Relaxed surfaces of Ba3Cs2Au18 (R-3m)

Miller indices refer to the conventional cell with roughly a = 5.7 Å, c = 59.5 Å. A slab's termination, or an adsorbate's site, needn't be the most stable one. Unless it was free, the lattice is the bulk crystal's, which may come from another functional.

A (0001) slab (18 Au, 3 Ba and 2 Cs atoms), relaxed in r2SCAN+rVV10 with the first 15 atoms held:
23
Lattice="5.6923 0 0 -2.8462 4.9297 0 0 0 34.6113" pbc="T T F"
Ba 2.846 1.643 12.633
Au 0 0 12.71
Au 0 3.286 12.708
Au 0 1.644 15.008
Au -1.423 4.108 15.008
Au 1.423 4.108 15.008
Au 0 0 17.305
Ba 2.846 1.643 17.306
Au 0 3.286 17.307
Au 0 1.643 19.604
Au -1.423 4.108 19.604
Au 1.423 4.108 19.604
Au 0 0 21.904
Au 0 3.286 21.902
Ba 2.846 1.643 21.978
Cs 2.846 1.643 8.092
Au 0 1.643 10.394
Au -1.423 4.108 10.394
Au 1.423 4.108 10.394
Au 0 1.643 24.217
Au -1.423 4.108 24.217
Au 1.423 4.108 24.217
Cs 2.846 1.643 26.519

A (1 1 -2 12) slab (90 Au, 15 Ba and 10 Cs atoms), relaxed in r2SCAN+rVV10 with the first 33 atoms held:
115
Lattice="9.8594 0 0 3.2865 22.9044 0 0 0 28.5432" pbc="T T F"
Au 5.752 10.536 12.067
Au 10.681 10.535 12.068
Cs 8.216 7.921 12.21
Au 4.93 3.173 12.771
Au 3.286 20.654 12.944
Au 8.217 15.252 13.129
Au 3.286 9.828 13.303
Cs 9.859 5.08 13.863
Au 2.464 2.466 14.006
Au 7.394 2.466 14.005
Au 4.93 22.648 14.086
Ba 8.216 22.714 14.124
Au 11.503 22.65 14.087
Au 5.752 19.947 14.179
Au 10.681 19.947 14.179
Ba 3.286 17.246 14.272
Au 6.573 17.245 14.271
Au 9.859 17.246 14.272
Ba 8.216 11.777 14.419
Au 5.751 14.544 14.365
Au 10.681 14.544 14.364
Au 5.752 9.12 14.538
Au 10.681 9.121 14.537
Au 4.93 11.841 14.456
Au 11.503 11.843 14.457
Cs 3.286 6.506 14.68
Au 9.86 1.759 15.241
Au 8.216 19.24 15.414
Au 3.287 13.837 15.599
Au 8.215 8.413 15.772
Cs 4.93 3.666 16.333
Au 2.464 1.052 16.475
Au 7.394 1.051 16.476
Cs 9.794 4.499 6.601
Au 8.205 18.043 8.57
Au 3.258 12.666 8.768
Au 1.483 2.282 8.964
Au 8.346 2.266 8.964
Ba 4.901 2.612 9.053
Au 7.3 4.923 9.112
Au 2.45 4.986 9.076
Ba 3.275 20.134 9.081
Cs 2.727 9.191 9.179
Au 6.503 20.085 9.2
Au 9.902 20.085 9.202
Au 5.71 22.721 9.225
Au 10.696 22.714 9.225
Ba 8.204 14.738 9.327
Au 4.921 14.751 9.394
Au 11.497 14.777 9.383
Au 5.744 17.405 9.386
Au 10.672 17.419 9.389
Au 10.659 12.122 9.731
Au 5.679 12.055 9.752
Au 9.835 4.235 10.36
Au 8.208 21.979 10.428
Au 3.282 16.741 10.537
Au 8.203 11.33 10.89
Cs 4.844 6.553 11.148
Au 3.362 1.109 11.612
Au 6.493 1.118 11.601
Ba 9.853 1.119 11.583
Au 2.435 3.789 11.58
Au 7.4 3.82 11.622
Ba 8.211 18.692 11.743
Au 5.751 21.35 11.702
Au 10.673 21.351 11.703
Au 4.868 18.691 11.767
Au 11.558 18.69 11.772
Ba 3.278 13.254 11.913
Au 5.707 16.004 11.892
Au 10.712 16.005 11.888
Au 6.599 13.326 12.001
Au 9.818 13.317 12.026
Au 6.615 21.174 16.517
Au 9.833 21.165 16.543
Ba 3.295 21.237 16.63
Au 5.721 18.487 16.655
Au 10.726 18.487 16.651
Au 5.759 13.14 16.84
Au 10.682 13.141 16.842
Au 4.874 15.801 16.771
Ba 8.221 15.799 16.8
Au 11.564 15.8 16.777
Au 5.746 7.767 16.922
Au 6.653 10.469 16.943
Au 9.784 10.477 16.932
Au 10.711 7.798 16.963
Ba 3.293 10.468 16.961
Cs 8.302 5.034 17.395
Au 4.942 0.257 17.653
Au 3.291 17.751 18.006
Au 8.225 12.512 18.115
Au 3.311 7.352 18.183
Au 5.773 22.369 18.812
Au 10.753 22.436 18.791
Au 11.511 19.74 19.149
Au 5.76 17.073 19.154
Au 10.688 17.086 19.158
Au 4.935 19.714 19.16
Ba 8.229 19.754 19.217
Au 5.736 11.777 19.318
Au 10.722 11.77 19.318
Au 6.53 14.407 19.341
Au 9.93 14.406 19.344
Cs 0.56 2.395 19.364
Au 5.846 6.664 19.431
Au 10.696 6.601 19.467
Ba 8.245 8.975 19.49
Ba 3.298 14.357 19.462
Au 1.803 9.305 19.579
Au 4.799 9.321 19.579
Au 3.315 21.825 19.775
Au 8.227 16.448 19.974
Cs 3.352 7.088 21.943

A (10-14) slab (54 Au, 9 Ba and 6 Cs atoms), relaxed in r2SCAN+rVV10 with the first 30 atoms held:
69
Lattice="5.6923 0 0 0 20.9333 0 0 0 30.7579" pbc="T T F"
Au 1.422 16.687 12.87
Au 4.27 16.687 12.87
Au 2.846 19.148 12.922
Ba 0 3.096 13.039
Au 2.846 7.977 13.155
Au 1.422 10.438 13.207
Au 4.27 10.438 13.207
Au 2.846 0.914 13.76
Ba 0 19.593 14.506
Au 2.846 3.611 14.599
Au 1.423 6.052 14.657
Au 4.269 6.052 14.657
Au 0 8.491 14.716
Cs 2.846 13.298 14.857
Au 2.846 17.461 15.212
Au 0 11.212 15.546
Cs 0 15.374 15.901
Au 2.846 20.181 16.042
Au 1.423 1.688 16.101
Au 4.27 1.688 16.101
Au 0 4.129 16.159
Ba 2.846 9.08 16.252
Au 0 6.826 16.998
Au 1.424 18.235 17.551
Au 4.269 18.235 17.551
Au 0 20.695 17.603
Ba 2.846 4.644 17.719
Au 0 9.525 17.835
Au 1.424 11.986 17.888
Au 4.269 11.986 17.888
Au 0 17.828 8.292
Ba 2.846 1.55 8.374
Au 1.496 15.393 8.409
Au 4.196 15.393 8.409
Au 0 20.418 8.978
Cs 0 11.435 9.162
Au 0 2.136 9.749
Ba 2.846 18.068 9.756
Au 1.38 4.53 10.019
Au 4.312 4.53 10.019
Au 2.846 6.976 9.958
Au 0 15.942 10.641
Au 2.846 9.564 10.871
Cs 2.846 13.632 11.194
Au 1.435 0.162 11.374
Au 4.257 0.162 11.374
Ba 0 7.48 11.431
Au 0 18.705 11.421
Au 2.846 2.588 11.48
Au 2.846 5.277 12.32
Au 0 2.5 18.424
Ba 2.846 0.279 19.315
Au 1.434 7.561 19.305
Au 4.258 7.561 19.305
Au 2.846 9.977 19.287
Au 0 5.208 19.456
Cs 0 14.992 19.57
Au 0 19.091 19.878
Au 2.846 12.717 20.104
Au 0 0.762 20.739
Au 1.494 3.187 20.67
Au 4.199 3.187 20.67
Au 2.846 5.617 20.844
Ba 0 10.341 21.136
Au 2.846 8.311 21.636
Cs 2.846 17.265 21.625
Au 1.341 13.218 22.323
Au 4.351 13.218 22.323
Au 2.846 10.843 22.467

A (01-15) slab (90 Au, 15 Ba and 10 Cs atoms), relaxed in r2SCAN+rVV10:
115
Lattice="5.6923 0 0 2.8462 21.5059 0 0 0 38.4301" pbc="T T F"
Cs 5.693 4.445 6.892
Au 2.847 6.132 8.282
Ba 5.692 15.496 8.433
Au 2.847 20.174 8.533
Au 1.474 1.05 8.752
Au 4.22 1.05 8.751
Au 2.847 3.422 8.85
Au 2.846 17.563 9.116
Au 2.846 14.854 9.724
Au 4.234 12.469 9.94
Au 7.151 12.469 9.94
Ba 5.693 19.699 9.944
Cs 2.847 9.143 10.122
Au 5.693 2.963 10.21
Au 1.449 5.298 10.576
Au 4.245 5.298 10.576
Au 5.693 0.285 11.024
Au 5.693 14.233 11.491
Au 4.269 16.649 11.47
Au 7.116 16.65 11.47
Au 2.848 19.051 11.638
Ba 2.847 2.435 11.892
Au 5.693 11.308 12.027
Au 5.692 4.526 12.8
Ba 2.847 13.409 12.843
Au 5.693 18.447 13.098
Au 4.27 20.856 13.284
Au 7.115 20.856 13.284
Au 5.693 1.767 13.445
Cs 2.847 6.866 13.391
Au 5.693 15.705 13.816
Au 1.438 10.427 14.251
Au 4.256 10.427 14.251
Au 5.693 12.899 14.407
Ba 2.847 17.781 14.648
Au 2.845 1.143 14.933
Au 1.444 3.628 15.033
Au 4.249 3.627 15.033
Au 5.692 19.882 15.544
Cs 5.693 7.421 15.673
Au 2.847 12.248 15.928
Au 4.268 14.688 16.062
Au 7.118 14.688 16.061
Au 5.693 17.133 16.201
Ba 5.692 0.592 16.481
Au 2.846 9.486 16.553
Au 2.847 2.655 17.324
Ba 5.693 11.53 17.406
Au 2.846 16.495 17.703
Au 4.272 18.934 17.828
Au 7.112 18.934 17.828
Au 5.692 21.38 17.949
Cs 5.692 4.693 18.136
Au 2.847 13.734 18.332
Au 1.424 8.504 18.823
Au 4.269 8.504 18.823
Au 2.847 10.975 18.964
Ba 5.692 15.856 19.215
Au 2.845 20.737 19.467
Au 1.422 1.701 19.607
Au 4.27 1.702 19.608
Au 2.846 17.978 20.098
Cs 2.846 5.513 20.295
Au 5.692 10.332 20.482
Au 4.273 12.778 20.602
Au 7.113 12.777 20.603
Au 2.846 15.217 20.727
Ba 5.692 20.182 21.025
Au 5.692 7.551 21.106
Au 5.692 0.72 21.877
Ba 2.847 9.614 21.949
Au 5.691 14.579 22.229
Au 4.267 17.023 22.369
Au 7.117 17.023 22.368
Au 2.846 19.464 22.503
Cs 2.845 2.784 22.758
Au 5.693 11.83 22.886
Au 1.402 6.578 23.397
Au 4.289 6.579 23.397
Au 5.693 9.063 23.498
Ba 2.846 13.931 23.782
Au 5.692 18.813 24.023
Au 4.255 21.285 24.179
Au 7.129 21.284 24.179
Au 5.692 16.007 24.614
Cs 5.692 3.34 25.039
Au 2.845 8.439 24.985
Au 4.269 10.856 25.147
Au 7.115 10.856 25.146
Au 5.692 13.265 25.332
Au 2.846 5.68 25.63
Ba 2.846 18.303 25.587
Au 5.691 20.403 26.403
Ba 5.692 7.771 26.538
Au 2.845 12.66 26.792
Au 5.692 17.479 26.939
Au 4.269 15.062 26.96
Au 7.116 15.063 26.96
Au 2.846 9.921 27.406
Au 1.397 4.908 27.854
Au 4.294 4.908 27.854
Au 2.846 7.243 28.221
Cs 5.691 1.062 28.308
Ba 5.691 12.013 28.486
Au 4.234 19.243 28.49
Au 7.151 19.242 28.49
Au 2.847 16.858 28.706
Au 2.846 14.149 29.314
Au 5.692 6.784 29.58
Au 1.372 9.156 29.679
Au 4.318 9.156 29.679
Au 2.845 11.538 29.898
Ba 5.693 16.216 29.997
Au 5.692 4.074 30.148
Cs 2.846 5.761 31.538

A (01-15) slab (54 Au, 9 Ba and 6 Cs atoms), relaxed in r2SCAN+rVV10 with the first 27 atoms held:
69
Lattice="5.6923 0 0 2.8462 21.5059 0 0 0 29.81" pbc="T T F"
Au 1.422 10.404 12.38
Au 4.27 10.404 12.38
Au 5.692 12.864 12.508
Ba 2.846 17.739 12.746
Au 2.846 1.109 12.983
Au 1.424 3.568 13.111
Au 4.269 3.568 13.111
Au 5.692 19.863 13.624
Cs 5.692 7.432 13.819
Au 2.846 12.234 14.026
Au 4.269 14.674 14.146
Au 7.116 14.674 14.146
Au 5.692 17.111 14.264
Ba 5.692 0.551 14.531
Au 2.846 9.462 14.659
Au 2.846 2.627 15.388
Ba 5.692 11.538 15.517
Au 2.846 16.484 15.783
Au 4.27 18.921 15.901
Au 7.115 18.921 15.901
Au 5.692 21.361 16.021
Cs 5.692 4.657 16.228
Au 2.846 13.732 16.423
Au 1.424 8.521 16.936
Au 4.269 8.521 16.936
Au 2.846 10.981 17.064
Ba 5.692 15.856 17.302
Ba 5.692 19.584 8.191
Au 5.692 2.707 8.414
Au 1.496 5.102 8.683
Au 4.196 5.102 8.683
Cs 2.846 9.526 8.732
Au 5.692 0.092 8.94
Au 5.692 14.105 9.377
Au 2.846 18.919 9.536
Au 4.229 16.522 9.614
Au 7.155 16.522 9.614
Ba 2.846 2.357 9.875
Au 5.692 11.485 10.132
Ba 2.846 13.523 10.83
Au 5.692 4.425 10.9
Au 5.692 18.356 11.226
Au 4.281 20.778 11.295
Au 7.104 20.778 11.295
Au 5.692 1.647 11.519
Cs 2.846 6.635 11.533
Au 5.692 15.624 11.871
Au 2.846 20.736 17.446
Au 1.441 1.689 17.711
Au 4.251 1.689 17.711
Au 2.846 17.928 18.159
Cs 2.846 5.471 18.527
Au 5.692 10.429 18.477
Au 4.283 12.832 18.668
Au 7.102 12.832 18.668
Au 2.846 15.159 18.998
Au 5.692 7.664 19.129
Ba 5.692 20.044 19.182
Au 5.692 0.571 19.875
Ba 2.846 9.97 20.323
Au 5.692 14.66 20.349
Au 4.339 17.082 20.359
Au 7.046 17.082 20.359
Au 2.846 19.47 20.601
Au 5.692 11.941 20.951
Cs 2.846 2.497 21.34
Au 1.504 7.038 21.335
Au 4.189 7.038 21.335
Au 5.692 9.377 21.636

A (01-12) slab (54 Au, 9 Ba and 6 Cs atoms), relaxed in r2SCAN+rVV10 with the first 30 atoms held:
69
Lattice="5.6923 0 0 0 20.1445 0 0 0 30.8371" pbc="T T F"
Au 1.423 1.061 12.484
Au 4.27 1.061 12.484
Au 2.846 18.805 12.92
Cs 0 9.542 13.054
Au 1.424 5.619 13.238
Au 4.269 5.619 13.238
Au 2.846 11.711 13.413
Au 2.846 3.194 13.669
Ba 0 13.926 13.779
Au 2.846 16.269 14.165
Ba 0 18.536 14.541
Au 2.846 0.659 14.916
Ba 0 3.001 15.303
Au 2.846 13.733 15.412
Au 2.846 5.217 15.669
Au 1.424 11.309 15.844
Au 4.269 11.309 15.844
Cs 0 7.385 16.028
Au 2.846 18.267 16.162
Au 1.423 15.867 16.598
Au 4.27 15.867 16.598
Au 2.846 2.66 16.912
Au 0 13.463 17.033
Au 1.423 0.257 17.347
Au 4.269 0.257 17.347
Au 0 18.001 17.783
Cs 2.846 8.738 17.917
Au 1.422 4.815 18.102
Au 4.27 4.815 18.102
Au 0 10.906 18.277
Cs 2.846 10.14 7.707
Au 1.496 6.246 8.6
Au 4.197 6.246 8.6
Au 0 12.497 8.603
Au 0 3.848 8.835
Ba 2.846 14.708 8.826
Au 0 17.069 9.177
Ba 2.846 19.321 9.508
Au 0 1.436 9.967
Ba 2.846 3.766 10.346
Au 0 14.564 10.539
Au 0 6.011 10.903
Au 1.423 12.124 11.022
Au 4.27 12.124 11.022
Cs 2.846 8.264 11.112
Au 0 19.109 11.156
Au 1.425 16.729 11.681
Au 4.268 16.729 11.681
Au 0 3.424 12.127
Au 2.846 14.32 12.131
Au 0 2.367 18.45
Ba 2.846 13.173 18.72
Au 0 15.457 19.096
Ba 2.846 17.735 19.452
Au 0 19.945 19.769
Ba 2.846 2.169 20.297
Au 0 4.283 20.472
Au 1.482 10.671 20.579
Au 4.211 10.671 20.579
Au 0 13 20.7
Au 0 17.488 21.316
Cs 2.846 6.713 21.393
Au 1.469 15.172 21.538
Au 4.223 15.172 21.538
Au 0 1.943 21.795
Au 2.846 12.788 21.785
Au 1.487 19.739 22.119
Au 4.205 19.739 22.119
Au 2.846 17.369 22.499

A (10-11) slab (54 Au, 9 Ba and 6 Cs atoms), relaxed in r2SCAN+rVV10 with the first 35 atoms held:
69
Lattice="5.6923 0 0 -2.8462 19.9424 0 0 0 31.498" pbc="T T F"
Au 0 0.541 12.474
Au 1.424 7.504 12.723
Au 4.269 7.504 12.723
Au 2.846 15.903 12.852
Au 1.423 2.899 13.103
Au 4.27 2.899 13.103
Au -1.423 18.262 13.482
Au 1.423 18.262 13.482
Au 2.846 5.258 13.733
Au -1.424 13.657 13.862
Au 1.424 13.657 13.862
Au 2.846 0.678 14.111
Au 0 16.037 14.49
Cs 0 9.897 14.998
Au 2.846 7.707 15.178
Ba 0 5.469 15.364
Au 2.846 3.103 15.56
Ba 0 0.812 15.749
Au 0 18.465 15.938
Ba 2.846 16.098 16.134
Au 0 13.86 16.32
Cs 2.846 11.67 16.5
Au 2.846 5.53 17.008
Au 2.846 0.947 17.387
Au 1.422 7.91 17.636
Au 4.27 7.91 17.636
Au 0 16.31 17.765
Au 1.423 3.306 18.016
Au 4.269 3.306 18.016
Au -1.423 18.668 18.395
Au 1.423 18.668 18.395
Au 0 5.664 18.646
Au -1.422 14.063 18.775
Au 1.422 14.063 18.775
Au 0 1.084 19.024
Au 1.513 2.601 8.424
Au 4.18 2.6 8.424
Au 0.001 4.999 8.819
Cs 2.844 9.585 8.869
Au -1.352 13.265 9.224
Au 1.35 13.265 9.225
Au 0 0.292 9.289
Au 2.846 15.65 9.69
Ba 2.847 5.104 10.326
Au 0 7.28 10.296
Ba 2.846 0.408 10.694
Au 0 2.771 10.705
Au 2.849 18.055 10.915
Ba 0 15.632 11.135
Cs -0.004 10.989 11.54
Au 2.845 13.341 11.531
Au 0 5.141 12.164
Au 2.846 16.426 19.334
Au 0.001 8.227 19.967
Cs 2.85 10.578 19.958
Ba 2.846 5.935 20.363
Au -0.002 3.512 20.583
Ba 2.846 1.217 20.804
Au 2.846 18.796 20.793
Au 2.846 14.288 21.202
Ba 0 16.464 21.172
Au 0 5.917 21.808
Au 0 1.332 22.209
Au 1.496 8.302 22.273
Au 4.198 8.302 22.274
Cs 0.003 11.982 22.629
Au 2.846 16.568 22.679
Au -1.333 18.967 23.074
Au 1.333 18.966 23.074

A (11-29) slab (72 Au, 12 Ba and 8 Cs atoms), relaxed in r2SCAN+rVV10 with the first 32 atoms held:
92
Lattice="9.8594 0 0 -1.6432 21.6311 0 0 0 26.6101" pbc="T T F"
Au 0.822 20.934 11.597
Au 5.752 20.934 11.597
Au 3.286 10.781 11.882
Au 0 18.261 11.998
Ba 3.286 18.261 11.998
Au 6.573 18.26 11.997
Au 4.93 4.109 12.113
Au 0.821 15.588 12.398
Au 5.751 15.587 12.398
Ba 8.216 12.844 12.768
Au 1.643 12.914 12.798
Au 4.93 12.912 12.798
Au 8.216 20.372 12.905
Cs 0 6.128 12.981
Au 0.822 10.22 13.189
Au 5.752 10.219 13.19
Au 2.464 3.547 13.421
Au 7.394 3.548 13.42
Cs 3.286 7.638 13.629
Au 3.287 15.026 13.705
Au 1.643 0.852 13.812
Ba 4.93 0.922 13.842
Au 8.216 0.854 13.813
Au 0.822 19.81 14.213
Au 5.752 19.811 14.212
Au 8.215 9.658 14.497
Au 1.643 17.136 14.612
Au 4.93 17.138 14.613
Ba 8.216 17.137 14.613
Au 0.001 2.986 14.728
Au 0.821 14.464 15.013
Au 5.751 14.464 15.013
Au 7.242 5.288 8.25
Cs 2.888 9.951 8.253
Au 8.482 2.706 8.374
Ba 5.026 2.872 8.429
Au 1.531 2.79 8.539
Au 2.435 0.323 8.928
Au 3.288 17.275 8.875
Au 7.45 0.351 8.975
Ba 8.219 19.396 9.159
Au 1.587 19.359 9.291
Au 4.983 19.367 9.288
Au -0.017 4.873 9.539
Au 8.204 11.967 9.64
Au 0.818 16.731 9.752
Au 5.753 16.733 9.764
Au 1.789 6.996 10.02
Au -0.034 14.116 10.067
Au 6.56 14.085 10.11
Ba 3.277 14.168 10.116
Cs 8.635 8.621 10.249
Au 3.29 21.376 10.267
Cs 5.166 7.236 10.412
Au 5.732 11.401 10.618
Au 0.855 11.502 10.608
Au 2.517 4.448 10.696
Au 7.447 4.508 10.86
Au 8.213 16.216 10.995
Ba -0.003 1.932 11.181
Au 3.374 1.903 11.161
Au 6.483 1.908 11.209
Ba 3.289 11.835 15.429
Au -0.088 11.863 15.449
Au 6.663 11.858 15.401
Au 3.289 19.182 15.615
Au 5.699 9.259 15.75
Au 0.769 9.319 15.914
Au 2.432 2.265 16.003
Au 7.414 2.366 15.993
Cs 7.98 6.531 16.198
Au 8.212 14.022 16.343
Cs 4.511 5.145 16.361
Ba 8.226 21.23 16.494
Au 1.677 21.281 16.543
Au 4.943 21.313 16.5
Au 1.498 6.771 16.59
Au 5.75 18.665 16.846
Au 0.825 18.667 16.858
Au 4.942 1.8 16.97
Au 3.304 8.894 17.071
Au 0.056 16.039 17.319
Au 6.519 16.031 17.322
Ba 3.284 16.002 17.451
Au 5.696 13.416 17.635
Au 0.852 13.444 17.683
Au 8.214 18.123 17.735
Au 1.756 10.977 18.071
Ba 8.12 10.895 18.181
Au 4.664 11.061 18.236
Cs 0.398 3.816 18.357
Au 5.904 8.478 18.36

A (20-25) slab (90 Au, 15 Ba and 10 Cs atoms), relaxed in r2SCAN+rVV10 with the first 56 atoms held:
115
Lattice="5.6923 0 0 -2.8462 40.5894 0 0 0 30.4769" pbc="T T F"
Au 0 21.46 12.422
Au 1.424 8.272 12.632
Au 4.269 8.272 12.632
Au 0 28.566 12.63
Ba 0 37.012 12.563
Au 1.424 14.518 13.018
Au 4.269 14.518 13.018
Au 2.846 34.813 13.019
Ba 2.846 26.367 13.086
Au 0 1.33 13.227
Au 0 16.956 13.353
Cs 0 32.66 13.463
Au 1.423 3.747 13.566
Au 4.27 3.747 13.566
Au 0 24.042 13.567
Au 2.846 6.164 13.906
Ba 2.846 21.792 14.032
Au 2.846 37.419 14.157
Au 0 19.541 14.496
Au -1.423 39.836 14.497
Au 1.423 39.836 14.497
Cs 0 10.923 14.6
Au 0 26.627 14.71
Au 2.846 1.664 14.836
Au 2.846 8.77 15.044
Ba 2.846 17.216 14.977
Au -1.424 29.065 15.045
Au 1.424 29.065 15.045
Au 0 15.017 15.433
Au -1.424 35.311 15.431
Au 1.424 35.311 15.431
Ba 0 6.571 15.5
Au 0 22.123 15.641
Au 0 37.75 15.767
Cs 2.846 12.865 15.877
Au 2.846 4.246 15.981
Au -1.423 24.541 15.98
Au 1.423 24.541 15.98
Au 2.846 26.958 16.32
Ba 0 1.996 16.445
Au 0 17.623 16.571
Au 1.423 20.04 16.911
Au 4.269 20.04 16.911
Au 0 40.335 16.91
Cs 0 31.716 17.014
Au 2.846 6.831 17.124
Au 2.846 22.458 17.25
Ba 2.846 38.01 17.391
Au 1.422 9.27 17.459
Au 4.27 9.27 17.459
Au 2.846 29.564 17.458
Au 1.422 15.516 17.845
Au 4.27 15.516 17.845
Au 0 35.811 17.846
Ba 0 27.365 17.913
Au 2.846 2.328 18.055
Au 1.351 13.747 8.444
Au 4.341 13.746 8.444
Cs 2.846 10.012 8.62
Au 2.846 16.195 8.597
Ba 0 20.814 9.217
Au 0.001 5.212 9.384
Au 2.847 18.695 9.57
Ba 0 16.273 10.075
Au 0 7.835 10.242
Ba 2.847 5.734 10.618
Au 2.846 14.037 10.72
Au 2.847 21.236 10.652
Au -1.343 34.573 10.737
Au 1.343 34.572 10.738
Cs 0 11.693 11.022
Au 2.846 36.966 10.976
Au 0 3.142 11.109
Au -1.467 23.581 11.22
Au 1.467 23.581 11.22
Cs 2.847 30.588 11.196
Ba 2.846 1.012 11.481
Au -0.001 26.048 11.51
Au 2.846 16.693 11.806
Au 1.411 19.071 12.031
Au 4.282 19.07 12.031
Au 2.845 39.408 12.032
Au 0 5.836 12.393
Au 2.846 17.962 18.101
Au 1.414 4.699 18.364
Au 4.278 4.699 18.364
Au 2.846 25.023 18.4
Au 0 7.106 18.622
Ba 0 22.768 18.887
Au 0.001 38.339 18.951
Au 1.358 0.21 19.202
Au 4.334 0.21 19.202
Au 2.846 20.568 19.319
Cs 2.847 33.714 19.436
Cs 2.845 12.051 19.488
Au 0 2.594 19.647
Au 0 9.735 19.75
Au 2.846 27.588 19.736
Au -1.331 29.902 19.73
Au 1.332 29.902 19.73
Ba 0 18.276 19.923
Au 2.846 16.115 20.221
Ba 2.847 7.262 20.501
Au 2.846 23.114 20.729
Au -1.348 25.468 20.7
Au 1.348 25.468 20.7
Au 0 5.182 20.765
Au 2.846 18.54 21.435
Au -1.356 20.921 21.652
Au 1.356 20.921 21.652
Cs -0.001 14.141 21.768
Au 0 7.593 21.896
Au 0 23.342 21.873
Au 1.505 9.962 22.019
Au 4.188 9.962 22.019
